Relaxed structures: Pnnm CuSe2(101) on R-3c LaCuO3(01-12)

4 cells of CuSe2(101) on 5 of LaCuO3(01-12), with [010] along [21-3-2]; the film is strained by −1.8% and −2.8% in the plane and +3.7% along its normal. The learned potential PET-MAD placed the film on the substrate, for up to three pairs of terminations. DFT then relaxed up to 6 Å on each side of the interface, with the rest of the substrate held and the rest of the film rigid, and the same atoms of each slab alone.

The interface (62 Cu, 30 La, 90 O and 64 Se atoms), relaxed in r2SCAN+rVV10:
246
Lattice="-10.8017 5.4696 0 -5.4009 -10.9391 0 0 0 35.84" pbc="T T F"
O -5.427 -10.646 6.587
O -8.147 -8.486 6.598
O -10.828 -5.176 6.587
O -5.427 -5.176 6.587
O -13.548 -3.016 6.598
O -8.147 -3.016 6.598
O -2.747 -3.016 6.598
O -10.828 0.293 6.587
O -5.427 0.293 6.587
O -8.147 2.453 6.598
La -5.601 -8.321 7.02
La -13.711 -5.348 7.019
La -8.31 -5.348 7.019
La -2.909 -5.348 7.019
La -11.002 -2.851 7.02
La -5.601 -2.851 7.02
La -8.31 0.122 7.019
La -2.909 0.121 7.019
La -11.002 2.618 7.02
La -5.601 2.618 7.02
O -9.676 -6.947 8.494
O -4.275 -6.947 8.494
O -12.375 -6.721 8.484
O -6.974 -6.721 8.484
O -9.676 -1.478 8.494
O -4.275 -1.478 8.494
O -12.375 -1.252 8.484
O -6.974 -1.252 8.484
O -1.573 -1.252 8.484
O -9.676 3.992 8.494
Cu -8.218 -8.183 8.69
Cu -10.919 -5.49 8.691
Cu -5.518 -5.49 8.691
Cu -13.618 -2.713 8.69
Cu -8.218 -2.713 8.69
Cu -2.817 -2.713 8.69
Cu -10.919 -0.02 8.691
Cu -5.519 -0.02 8.691
Cu -0.118 -0.02 8.691
Cu -8.218 2.756 8.69
O -6.76 -9.472 8.837
O -14.862 -4.202 8.846
O -9.461 -4.202 8.846
O -4.061 -4.202 8.846
O -12.161 -4.002 8.837
O -6.76 -4.002 8.837
O -9.461 1.268 8.846
O -4.061 1.268 8.846
O -12.161 1.467 8.837
O -6.76 1.467 8.837
O -8.184 -7.947 10.634
O -10.895 -5.726 10.638
O -5.494 -5.726 10.638
O -13.585 -2.477 10.634
O -8.184 -2.477 10.634
O -2.783 -2.477 10.634
O -10.895 -0.256 10.638
O -5.494 -0.256 10.638
O -8.184 2.992 10.634
O -10.895 5.214 10.638
La -5.52 -8.201 10.739
La -13.619 -5.475 10.739
La -8.218 -5.475 10.739
La -2.817 -5.475 10.739
La -10.921 -2.732 10.739
La -5.52 -2.732 10.739
La -8.218 -0.005 10.739
La -2.817 -0.005 10.739
La -10.921 2.738 10.739
La -5.52 2.738 10.739
O -6.914 -4.197 12.323
O -4.214 -4.007 12.326
O -9.645 1.451 12.342
O -4.202 1.462 12.311
O -6.913 -9.677 12.369
O -12.346 -4.221 12.418
O -15.031 -3.987 12.37
O -9.63 -4.012 12.368
O -12.322 1.276 12.363
O -6.941 1.287 12.395
Cu -8.161 -8.226 12.6
Cu -10.872 -5.496 12.56
Cu -5.476 -5.459 12.567
Cu -2.78 -2.751 12.569
Cu -13.583 -2.714 12.562
Cu -8.158 -2.744 12.559
Cu -10.882 -0.02 12.569
Cu -5.454 0.024 12.556
Cu -0.075 0.015 12.599
Cu -8.225 2.729 12.616
O -9.396 -6.756 12.724
O -4.019 -6.7 12.735
O -12.104 -1.494 12.705
O -6.704 -1.448 12.728
O -9.393 -1.261 12.737
O -4.023 -1.288 12.728
O -9.447 4.22 12.739
O -12.148 -6.969 12.782
O -6.705 -6.963 12.79
O -1.34 -1.464 12.772
O -10.767 -5.272 14.444
O -8.069 -3.036 14.442
O -5.384 0.31 14.443
La -13.508 -5.4 14.529
O -5.401 -5.144 14.468
O -2.772 -3.08 14.508
O -13.622 -2.846 14.452
La -5.425 -2.69 14.501
La -2.765 -0.067 14.527
La -8.034 -0.033 14.469
O -11.048 0.233 14.49
La -10.957 2.726 14.52
O -5.417 -10.598 14.568
O -8.159 -8.587 14.57
La -10.813 -8.153 14.555
La -5.45 -8.155 14.567
La -8.189 -5.455 14.563
La -2.745 -5.507 14.565
La -10.792 -2.781 14.568
O -8.476 2.388 14.6
O -12.298 -6.847 16.039
O -9.484 -1.318 15.971
O -6.802 -6.674 16.121
O -4.167 -1.461 16.12
O -6.796 -1.301 16.089
O -1.419 -1.261 16.113
O -9.549 -6.854 16.165
O -12.174 -4.111 16.201
Cu -10.588 0.133 16.332
O -4.05 -6.969 16.4
Cu -10.892 -5.492 16.398
Cu -5.394 -5.495 16.386
Cu -8.166 -8.008 16.529
O -9.456 -3.977 16.499
Cu -13.573 -2.927 16.485
Cu -2.73 -2.743 16.475
Cu -8.133 -2.584 16.457
Cu -5.401 -0.103 16.492
Cu -0.038 -0.052 16.474
Cu -7.989 2.61 16.495
O -11.854 1.489 16.579
O -6.436 1.491 16.588
O -3.788 -4.457 16.71
O -14.735 -4.425 16.708
O -12.155 -1.549 16.679
O -6.705 -3.919 16.875
O -3.846 1.079 17.005
O -9.582 3.822 17.009
O -6.621 -9.101 17.101
O -9.075 1.025 17.23
Cu -3.391 -5.893 17.922
Se -11.379 -1.681 18.295
Cu -9.748 -3.519 18.412
Cu -11.689 1.734 18.418
Se -6.151 -8.045 18.465
Se -6.202 -4.259 18.546
Cu -6.488 1.918 18.476
Cu -14.05 -4.536 18.606
Se -8.895 3.99 18.616
Se -11.518 -5.195 18.74
Se -3.326 0.966 18.695
Se -3.367 -2.334 18.859
Se -8.648 0.637 18.921
Cu -8.418 -7.529 19.34
Se -8.131 -1.655 19.28
Se -13.432 -2.243 19.399
Cu -5.743 -2.04 19.366
Se -8.176 -5.049 19.549
Cu -1.716 -0.657 19.589
Se -10.874 -7.23 19.726
Se -2.791 -4.448 19.726
Se -5.312 0.298 19.797
Se -5.41 -9.789 19.853
Se -10.75 3.198 19.919
Se -5.232 -6.114 21.687
Se -10.63 -3.32 21.748
Se -7.968 -8.041 21.809
Se -13.397 -5.341 21.779
Se -5.296 -2.601 21.824
Se -10.693 0.055 21.757
Se -7.92 2.119 21.862
Se -2.475 -0.536 21.958
Cu -11.651 -7.058 22.337
Cu -3.589 -4.38 22.339
Cu -7.577 -5.679 22.416
Cu -10.288 2.454 22.416
Cu -6.192 -9.739 22.455
Cu -12.962 -3.017 22.504
Cu -9.034 -1.61 22.472
Cu -4.91 -0.216 22.451
Se -9.997 -5.278 22.873
Se -7.254 -3.283 22.936
Se -1.885 -2.616 22.909
Se -12.609 -0.583 22.935
Se -7.313 0.14 22.945
Se -4.518 2.213 22.944
Se -4.559 -7.979 22.961
Se -9.872 4.927 22.996
Se -6.968 -9.608 24.941
Se -12.369 -6.873 24.941
Se -7.02 -6.154 24.945
Se -4.268 -4.139 24.941
Se -12.421 -3.419 24.945
Se -9.668 -1.404 24.941
Se -4.32 -0.684 24.945
Se -9.721 2.05 24.945
Cu -5.33 -7.846 25.564
Cu -10.731 -5.111 25.564
Cu -6.627 -3.767 25.557
Cu -2.63 -2.377 25.564
Cu -12.028 -1.032 25.557
Cu -8.031 0.358 25.564
Cu -3.926 1.703 25.557
Cu -9.327 4.438 25.557
Se -8.982 -6.823 26.029
Se -3.627 -6.114 26.034
Se -14.383 -4.088 26.029
Se -9.028 -3.379 26.034
Se -6.282 -1.354 26.029
Se -0.927 -0.644 26.034
Se -11.683 1.381 26.029
Se -6.328 2.091 26.034
Se -6.021 -7.64 28.19
Se -11.422 -4.905 28.19
Se -6.051 -4.198 28.175
Se -3.321 -2.171 28.19
Se -11.451 -1.463 28.175
Se -8.721 0.564 28.19
Se -3.35 1.272 28.175
Se -8.751 4.006 28.175
Cu -8.474 -7.18 28.443
Cu -4.228 -5.913 28.447
Cu -13.875 -4.446 28.443
Cu -9.629 -3.179 28.447
Cu -5.773 -1.711 28.443
Cu -1.528 -0.444 28.447
Cu -11.174 1.024 28.443
Cu -6.929 2.291 28.447
Se -8.032 -4.888 29.245
Se -13.433 -2.153 29.245
Se -5.332 0.582 29.245
Se -10.733 3.317 29.245
Se -5.378 -9.649 29.262
Se -10.779 -6.915 29.262
Se -2.678 -4.18 29.262
Se -8.079 -1.445 29.262

The strained slab of Pnnm CuSe2(101) alone (32 Cu and 64 Se atoms), relaxed in r2SCAN+rVV10:
96
Lattice="-10.8017 5.4696 0 -5.4009 -10.9391 0 0 0 24" pbc="T T F"
Se -6.17 -7.975 6.725
Se -11.571 -5.241 6.725
Se -6.214 -4.532 6.735
Se -3.47 -2.507 6.726
Se -11.615 -1.798 6.734
Se -8.871 0.229 6.726
Se -3.514 0.937 6.735
Se -8.914 3.672 6.735
Cu -8.474 -7.727 7.537
Cu -4.639 -6.25 7.532
Cu -13.874 -4.992 7.537
Cu -10.04 -3.515 7.532
Cu -5.773 -2.257 7.538
Cu -1.938 -0.78 7.533
Cu -11.174 0.477 7.537
Cu -7.339 1.954 7.533
Se -5.53 -9.985 7.805
Se -10.931 -7.25 7.806
Se -8.197 -5.223 7.812
Se -2.83 -4.516 7.807
Se -13.597 -2.489 7.811
Se -8.231 -1.781 7.805
Se -5.496 0.246 7.812
Se -10.897 2.981 7.811
Se -7.965 -8.062 9.946
Se -5.216 -6.043 9.941
Se -13.365 -5.327 9.946
Se -10.617 -3.308 9.941
Se -5.264 -2.593 9.946
Se -2.515 -0.573 9.941
Se -10.665 0.142 9.946
Se -7.917 2.162 9.942
Cu -6.19 -9.795 10.352
Cu -11.591 -7.06 10.353
Cu -7.651 -5.639 10.353
Cu -3.49 -4.326 10.354
Cu -13.052 -2.904 10.353
Cu -8.89 -1.591 10.352
Cu -4.951 -0.169 10.353
Cu -10.352 2.566 10.352
Se -4.604 -8.025 11.025
Se -10.004 -5.29 11.025
Se -7.215 -3.292 11.022
Se -1.903 -2.555 11.025
Se -12.616 -0.557 11.022
Se -7.304 0.179 11.025
Se -4.515 2.178 11.022
Se -9.916 4.912 11.021
Se -6.975 -9.598 12.978
Se -12.376 -6.863 12.978
Se -7.028 -6.144 12.983
Se -4.275 -4.128 12.978
Se -12.428 -3.409 12.983
Se -9.676 -1.394 12.978
Se -4.327 -0.674 12.983
Se -9.728 2.06 12.983
Cu -5.337 -7.836 13.601
Cu -10.738 -5.101 13.601
Cu -6.634 -3.756 13.594
Cu -2.637 -2.367 13.601
Cu -12.035 -1.021 13.594
Cu -8.038 0.368 13.601
Cu -3.934 1.713 13.594
Cu -9.334 4.448 13.594
Se -8.99 -6.813 14.067
Se -3.635 -6.104 14.071
Se -14.39 -4.078 14.067
Se -9.036 -3.369 14.071
Se -6.289 -1.343 14.067
Se -0.934 -0.634 14.071
Se -11.69 1.391 14.067
Se -6.335 2.101 14.071
Se -6.028 -7.63 16.227
Se -11.429 -4.895 16.227
Se -6.058 -4.188 16.212
Se -3.328 -2.16 16.227
Se -11.459 -1.453 16.212
Se -8.729 0.574 16.227
Se -3.357 1.282 16.212
Se -8.758 4.016 16.212
Cu -8.481 -7.17 16.481
Cu -4.235 -5.903 16.484
Cu -13.882 -4.435 16.481
Cu -9.636 -3.168 16.484
Cu -5.781 -1.701 16.481
Cu -1.535 -0.434 16.484
Cu -11.181 1.034 16.481
Cu -6.936 2.301 16.484
Se -5.386 -9.639 17.3
Se -10.787 -6.904 17.3
Se -8.039 -4.877 17.283
Se -2.685 -4.17 17.3
Se -13.44 -2.143 17.283
Se -8.086 -1.435 17.3
Se -5.339 0.592 17.283
Se -10.74 3.327 17.283

The interface (62 Cu, 30 La, 90 O and 64 Se atoms), relaxed in r2SCAN+rVV10:
246
Lattice="-10.8017 5.4696 0 -5.4009 -10.9391 0 0 0 36" pbc="T T F"
Cu -8.261 -8.208 6.539
Cu -10.961 -5.469 6.538
Cu -5.56 -5.469 6.538
Cu -13.662 -2.739 6.539
Cu -8.261 -2.739 6.539
Cu -2.86 -2.739 6.539
Cu -10.961 0.001 6.538
Cu -5.56 0.001 6.538
Cu -0.159 0.001 6.538
Cu -8.261 2.731 6.539
O -6.925 -9.588 6.714
O -15.026 -4.089 6.715
O -12.326 -4.119 6.714
O -9.625 -4.089 6.715
O -6.925 -4.119 6.714
O -4.224 -4.089 6.715
O -12.326 1.351 6.714
O -9.625 1.38 6.715
O -6.925 1.351 6.714
O -4.224 1.38 6.715
O -12.304 -6.845 6.816
O -9.601 -6.832 6.813
O -6.903 -6.845 6.816
O -4.201 -6.832 6.813
O -12.304 -1.375 6.816
O -9.601 -1.363 6.813
O -6.903 -1.375 6.816
O -4.201 -1.362 6.813
O -1.502 -1.375 6.816
O -9.601 4.107 6.813
La -5.569 -8.209 8.379
La -13.67 -5.466 8.378
La -8.269 -5.466 8.378
La -2.868 -5.466 8.378
La -10.97 -2.739 8.379
La -5.569 -2.739 8.379
La -8.269 0.004 8.378
La -2.868 0.003 8.378
La -10.97 2.73 8.379
La -5.569 2.731 8.379
O -5.536 -10.786 8.614
O -8.238 -8.363 8.617
O -10.937 -5.316 8.614
O -5.536 -5.316 8.614
O -13.639 -2.893 8.617
O -8.238 -2.893 8.617
O -2.837 -2.893 8.617
O -10.937 0.153 8.614
O -5.536 0.153 8.614
O -8.238 2.576 8.617
O -9.745 -6.999 10.353
O -4.345 -6.999 10.353
O -12.446 -6.674 10.353
O -7.045 -6.674 10.353
O -9.745 -1.529 10.353
O -4.345 -1.529 10.353
O -12.446 -1.204 10.353
O -7.045 -1.204 10.353
O -1.644 -1.204 10.353
O -9.745 3.94 10.353
Cu -8.235 -8.198 10.456
Cu -10.935 -5.478 10.455
Cu -5.534 -5.477 10.455
Cu -13.636 -2.728 10.456
Cu -8.235 -2.728 10.456
Cu -2.834 -2.728 10.456
Cu -10.935 -0.008 10.455
Cu -5.534 -0.008 10.455
Cu -0.133 -0.008 10.455
Cu -8.235 2.741 10.456
O -6.757 -9.446 10.674
O -14.856 -4.229 10.677
O -9.455 -4.229 10.677
O -4.054 -4.229 10.677
O -12.158 -3.976 10.674
O -6.757 -3.976 10.674
O -9.455 1.241 10.677
O -4.054 1.241 10.677
O -12.158 1.493 10.674
O -6.757 1.493 10.674
La -5.483 -8.2 12.29
La -13.587 -5.483 12.274
La -8.186 -5.471 12.29
La -2.785 -5.472 12.285
La -10.888 -2.728 12.285
La -5.484 -2.721 12.277
La -8.18 -0.005 12.288
La -2.786 -0.006 12.287
La -10.887 2.745 12.287
La -5.487 2.746 12.28
O -8.21 -7.944 12.409
O -10.889 -5.712 12.4
O -5.514 -5.731 12.406
O -13.642 -2.479 12.401
O -8.224 -2.49 12.399
O -2.786 -2.488 12.395
O -10.918 -0.24 12.401
O -5.537 -0.23 12.395
O -0.121 -0.241 12.401
O -8.202 2.963 12.399
O -12.313 -4.161 14.133
O -4.194 -4.057 14.136
O -6.902 -9.634 14.181
O -6.908 -4.145 14.157
O -15.001 -4.031 14.2
O -9.616 -4.036 14.215
O -12.297 1.327 14.204
O -6.914 1.3 14.236
O -9.599 1.423 14.185
O -4.215 1.441 14.156
Cu -8.198 -8.195 14.309
Cu -10.909 -5.474 14.314
Cu -5.505 -5.466 14.314
Cu -13.598 -2.72 14.316
Cu -8.196 -2.719 14.309
Cu -2.804 -2.729 14.31
Cu -10.898 -0.007 14.297
Cu -5.49 0.003 14.316
Cu -0.097 0 14.314
Cu -8.204 2.745 14.309
O -12.187 -6.912 14.465
O -6.795 -6.89 14.529
O -9.487 -6.755 14.534
O -4.114 -6.789 14.55
O -12.202 -1.418 14.471
O -6.799 -1.394 14.495
O -1.394 -1.43 14.535
O -9.485 -1.305 14.491
O -4.089 -1.301 14.451
O -9.507 4.162 14.467
La -5.489 -8.265 16.036
La -13.566 -5.389 15.971
La -8.156 -5.371 16.037
La -2.771 -5.388 16.011
La -10.883 -2.796 16.01
La -5.458 -2.78 15.984
La -8.185 0.069 16.016
La -2.755 0.054 16.022
La -10.849 2.659 16.021
La -5.453 2.664 16
O -8.201 -8.469 16.212
O -8.176 -2.927 16.244
O -10.89 0.189 16.203
O -8.261 2.559 16.245
O -5.471 -10.684 16.257
O -11.016 -5.246 16.263
O -5.545 -5.167 16.253
O -2.902 -2.973 16.274
O -13.528 -2.949 16.276
O -5.433 0.221 16.287
Se -3.997 -6.753 18.837
Se -6.688 -1.991 18.839
Se -9.555 -7.414 18.936
Se -14.763 -4.747 18.889
Se -1.345 -1.385 18.894
Se -6.707 1.48 18.903
Se -7.275 -6.688 18.956
Se -9.44 -4.125 18.962
Se -10.182 -1.831 19.025
Se -12.252 0.765 19.012
Se -2.074 0.9 19.1
Se -9.99 1.527 19.069
Cu -5.602 -8.486 19.57
Cu -7.095 -4.291 19.624
Cu -8.316 -0.28 19.579
Cu -11.093 -5.701 19.739
Cu -3.004 -2.959 19.696
Cu -12.505 -1.6 19.701
Cu -4.41 1.168 19.685
Cu -9.819 3.926 19.664
Se -4.698 -4.734 19.933
Se -4.728 -1.281 20.017
Se -7.403 3.478 20.003
Se -12.825 -4.037 20.1
Se -5.13 -8.707 21.977
Se -7.683 -3.954 22.016
Se -7.822 -0.512 21.978
Se -10.397 4.253 22.05
Se -2.318 -3.227 22.129
Se -13.105 -1.232 22.093
Se -4.992 1.505 22.096
Se -10.412 -5.969 22.16
Cu -4.074 -4.955 22.471
Cu -5.36 -0.923 22.509
Cu -6.765 3.243 22.526
Cu -13.475 -3.648 22.567
Cu -8.06 -6.249 22.773
Cu -9.343 -2.227 22.757
Cu -1.256 0.516 22.757
Cu -10.769 1.947 22.768
Se -8.408 -8.707 23.098
Se -5.696 -6.718 23.114
Se -11.107 -0.508 23.074
Se -8.4 1.472 23.12
Se -13.858 -5.999 23.206
Se -11.043 -3.949 23.194
Se -5.747 -3.264 23.179
Se -2.955 -1.217 23.18
Se -5.987 -10.617 25.177
Se -11.388 -7.882 25.177
Se -8.636 -5.867 25.181
Se -3.287 -5.148 25.177
Se -14.036 -3.132 25.181
Se -8.688 -2.413 25.177
Se -5.935 -0.398 25.181
Se -11.336 2.337 25.181
Cu -9.029 -8.255 25.793
Cu -4.925 -6.91 25.8
Cu -14.43 -5.52 25.793
Cu -10.326 -4.175 25.8
Cu -6.329 -2.785 25.793
Cu -2.224 -1.44 25.8
Cu -11.729 -0.05 25.793
Cu -7.625 1.295 25.8
Se -6.628 -8.642 26.27
Se -12.028 -5.907 26.27
Se -6.674 -5.198 26.265
Se -3.927 -3.173 26.27
Se -12.074 -2.463 26.265
Se -9.328 -0.438 26.27
Se -3.973 0.272 26.265
Se -9.374 3.006 26.265
Se -9.605 -7.823 28.411
Se -4.234 -7.116 28.426
Se -15.006 -5.088 28.411
Se -9.635 -4.381 28.426
Se -6.905 -2.353 28.411
Se -1.534 -1.646 28.426
Se -12.306 0.381 28.411
Se -6.934 1.089 28.426
Cu -6.027 -8.843 28.683
Cu -11.428 -6.108 28.683
Cu -7.182 -4.841 28.679
Cu -3.326 -3.373 28.683
Cu -12.583 -2.106 28.679
Cu -8.727 -0.638 28.683
Cu -4.482 0.629 28.679
Cu -9.883 3.364 28.679
Se -7.624 -7.134 29.481
Se -4.877 -5.107 29.499
Se -13.025 -4.399 29.481
Se -10.277 -2.372 29.499
Se -4.923 -1.664 29.481
Se -2.176 0.363 29.499
Se -10.324 1.071 29.481
Se -7.577 3.098 29.499
